Relaxed structures: Al0.1875Ga0.8125N/In0.1875Al0.4375Ga0.375N on Al0.1875Ga0.8125N(0001)

Each layer is strained to the substrate's lattice, and an alloy is one quasirandom cell.

Bulk In0.1875Al0.4375Ga0.375N, strained in its (0001) plane (7 Al, 6 Ga, 3 In and 16 N atoms), relaxed in r2SCAN+rVV10:
32
Lattice="6.334 0 0 -3.167 5.4854 0 0 0 10.4832" pbc="T T T"
N 4.737 1.043 0.598
N -0.134 3.605 0.632
N 3.304 3.594 0.589
N 1.591 0.893 0.659
Al -0.003 1.836 1.225
Al 3.165 1.842 1.234
Al -1.589 4.561 1.284
In 1.595 4.555 1.304
N 0.088 1.895 3.135
N 3.078 1.909 3.122
N -1.595 4.562 3.202
N 1.593 4.472 3.391
Ga 1.596 0.922 3.841
Ga -0.018 3.659 3.934
In 4.738 0.965 3.965
Ga 3.183 3.643 3.971
N 1.687 0.818 5.8
N -0.004 3.783 5.901
N 3.174 3.682 5.971
N 4.665 0.83 6.058
Al -1.57 4.581 6.537
In 0.052 1.825 6.638
Ga 3.143 1.814 6.614
Al 1.572 4.556 6.592
N -1.583 4.631 8.452
N 1.574 4.598 8.521
N 3.142 1.779 8.578
N 0.01 1.779 8.743
Ga 3.187 3.658 9.138
Al 1.592 0.891 9.234
Al 4.731 0.915 9.193
Ga -0.029 3.673 9.19

A superlattice of the two layers (16 Al, 27 Ga, 5 In and 48 N atoms), relaxed in r2SCAN:
96
Lattice="6.334 0 0 -3.167 5.4854 0 0 0 31.1641" pbc="T T T"
N 1.575 0.946 0.63
N -0.024 3.588 0.643
N 3.171 3.586 0.64
N 4.739 0.943 0.836
Al 0.006 1.815 1.305
Al 3.143 1.818 1.313
Ga 1.577 4.529 1.285
Ga -1.595 4.56 1.269
N 0.01 1.823 3.183
N 3.149 1.864 3.202
N -1.624 4.544 3.228
N 1.614 4.531 3.239
Ga 4.746 0.91 3.82
Al 3.163 3.643 3.846
Ga 1.581 0.907 3.853
Ga -0.005 3.645 3.851
N 3.169 3.651 5.74
N 1.583 0.909 5.796
N 4.75 0.911 5.777
N -0.002 3.652 5.797
Ga -0.004 1.822 6.431
Ga 3.17 1.829 6.421
Ga -1.591 4.563 6.429
Ga 1.59 4.567 6.419
N 0.001 1.827 8.38
N 3.173 1.83 8.37
N -1.583 4.572 8.383
N 1.589 4.575 8.376
Ga 1.589 0.919 9.021
Ga 4.752 0.916 9.03
Ga 0.006 3.658 9.02
Ga 3.168 3.655 9.022
N 1.592 0.961 10.979
N 4.754 0.956 10.994
N 0.01 3.625 10.973
N 3.169 3.621 10.969
Al 0.01 1.829 11.57
Al 3.17 1.831 11.582
Ga -1.579 4.582 11.576
Ga 1.592 4.577 11.608
N 0.017 1.83 13.453
N 3.169 1.87 13.473
N -1.609 4.57 13.516
N 1.627 4.562 13.573
Ga 4.761 0.953 14.139
Ga -0.013 3.65 14.13
Al 3.198 3.649 14.122
Ga 1.593 0.925 14.153
N 3.31 3.595 15.991
N 1.592 0.919 16.131
N 4.764 1.073 16.088
N -0.119 3.595 16.062
Al 0.015 1.854 16.709
Al 3.174 1.864 16.681
Al -1.583 4.56 16.698
In 1.607 4.561 16.72
N 0.097 1.904 18.603
N 3.083 1.92 18.566
N -1.587 4.569 18.627
N 1.6 4.48 18.814
Ga 1.606 0.925 19.281
In 4.74 0.968 19.4
Ga -0.011 3.674 19.371
Ga 3.188 3.657 19.404
N 1.69 0.82 21.24
N -0.001 3.791 21.338
N 3.176 3.688 21.406
N 4.668 0.834 21.495
Ga 3.146 1.819 22.047
Al -1.569 4.585 21.973
Al 1.574 4.561 22.027
In 0.055 1.832 22.068
N -1.587 4.631 23.887
N 3.138 1.783 24.011
N 1.573 4.6 23.956
N 0.006 1.781 24.175
Al 4.727 0.916 24.621
Ga -0.033 3.676 24.62
Ga 3.183 3.66 24.577
Al 1.588 0.892 24.661
N 4.727 1.043 26.506
N -0.143 3.605 26.547
N 3.293 3.593 26.517
N 1.583 0.89 26.564
Al -0.01 1.831 27.121
Al 3.153 1.834 27.145
Al -1.595 4.565 27.202
In 1.581 4.559 27.223
N 0.079 1.879 29.021
N 3.062 1.883 29.032
N -1.599 4.569 29.128
N 1.571 4.475 29.317
Ga 1.569 0.928 29.785
Ga -0.031 3.627 29.839
Ga 3.172 3.629 29.845
In 4.738 0.971 29.884

A superlattice of the two layers (13 Al, 30 Ga, 5 In and 48 N atoms), relaxed in r2SCAN:
96
Lattice="6.334 0 0 -3.167 5.4854 0 0 0 31.1641" pbc="T T T"
N -1.627 4.547 0.573
N 1.603 4.522 0.593
N 3.141 1.857 0.666
N -0.007 1.817 0.823
Al 3.158 3.655 1.249
Ga 1.588 0.88 1.321
Ga 4.718 0.877 1.288
Ga -0.015 3.675 1.301
N 4.731 0.896 3.233
N -0.011 3.667 3.244
N 3.163 3.657 3.154
N 1.585 0.895 3.254
Ga -0.012 1.82 3.846
Ga 3.162 1.834 3.858
Ga -1.601 4.558 3.882
Ga 1.586 4.56 3.87
N -0.006 1.824 5.8
N 3.164 1.829 5.803
N -1.593 4.567 5.826
N 1.584 4.568 5.817
Ga -0.003 3.649 6.448
Ga 1.579 0.918 6.453
Ga 4.746 0.916 6.454
Ga 3.161 3.649 6.461
N 1.584 0.956 8.413
N 4.747 0.954 8.414
N 0 3.618 8.396
N 3.164 3.615 8.399
Al -0.002 1.826 8.999
Al 3.167 1.827 9.012
Ga -1.586 4.572 9.008
Ga 1.583 4.573 9.017
N 0 1.829 10.883
N 3.17 1.869 10.904
N -1.616 4.555 10.949
N 1.618 4.557 10.962
Ga 1.585 0.92 11.549
Al 3.172 3.654 11.541
Ga 4.753 0.925 11.564
Ga -0.003 3.654 11.554
N 3.18 3.664 13.423
N 1.586 0.915 13.493
N 4.757 0.924 13.522
N -0.003 3.662 13.493
Ga 0.019 1.845 14.145
Ga 3.158 1.857 14.116
Ga -1.59 4.568 14.134
Ga 1.6 4.553 14.109
N 3.083 1.909 16.044
N 1.602 4.463 16.037
N 0.098 1.894 16.084
N -1.586 4.568 16.098
Ga 1.608 0.919 16.731
In 4.741 0.911 16.78
Ga 0.016 3.684 16.755
Ga 3.165 3.665 16.788
N 1.694 0.827 18.668
N 0.02 3.81 18.721
N 3.17 3.702 18.792
N 4.674 0.83 18.878
In 0.05 1.847 19.446
Ga 3.156 1.827 19.431
Al -1.561 4.588 19.361
Al 1.583 4.57 19.438
N -1.575 4.629 21.271
N 3.152 1.785 21.393
N 1.582 4.604 21.354
N 0.016 1.783 21.553
Al 1.598 0.895 22.038
Al 4.739 0.923 22.009
Ga -0.024 3.673 22.006
Ga 3.196 3.66 21.955
N 1.594 0.896 23.944
N 4.741 1.049 23.892
N -0.132 3.605 23.927
N 3.309 3.594 23.884
Al 0.002 1.837 24.513
Al 3.166 1.843 24.521
Al -1.586 4.566 24.568
In 1.598 4.558 24.582
N 0.09 1.891 26.421
N 3.074 1.905 26.404
N -1.595 4.565 26.479
N 1.592 4.472 26.666
Ga 1.596 0.919 27.128
In 4.736 0.963 27.238
Ga 3.183 3.644 27.237
Ga -0.021 3.661 27.204
N 1.683 0.811 29.092
N 3.173 3.681 29.223
N -0.013 3.785 29.165
N 4.657 0.823 29.33
Al 1.571 4.544 29.843
Al -1.579 4.567 29.813
In 0.041 1.829 29.892
Ga 3.143 1.821 29.876
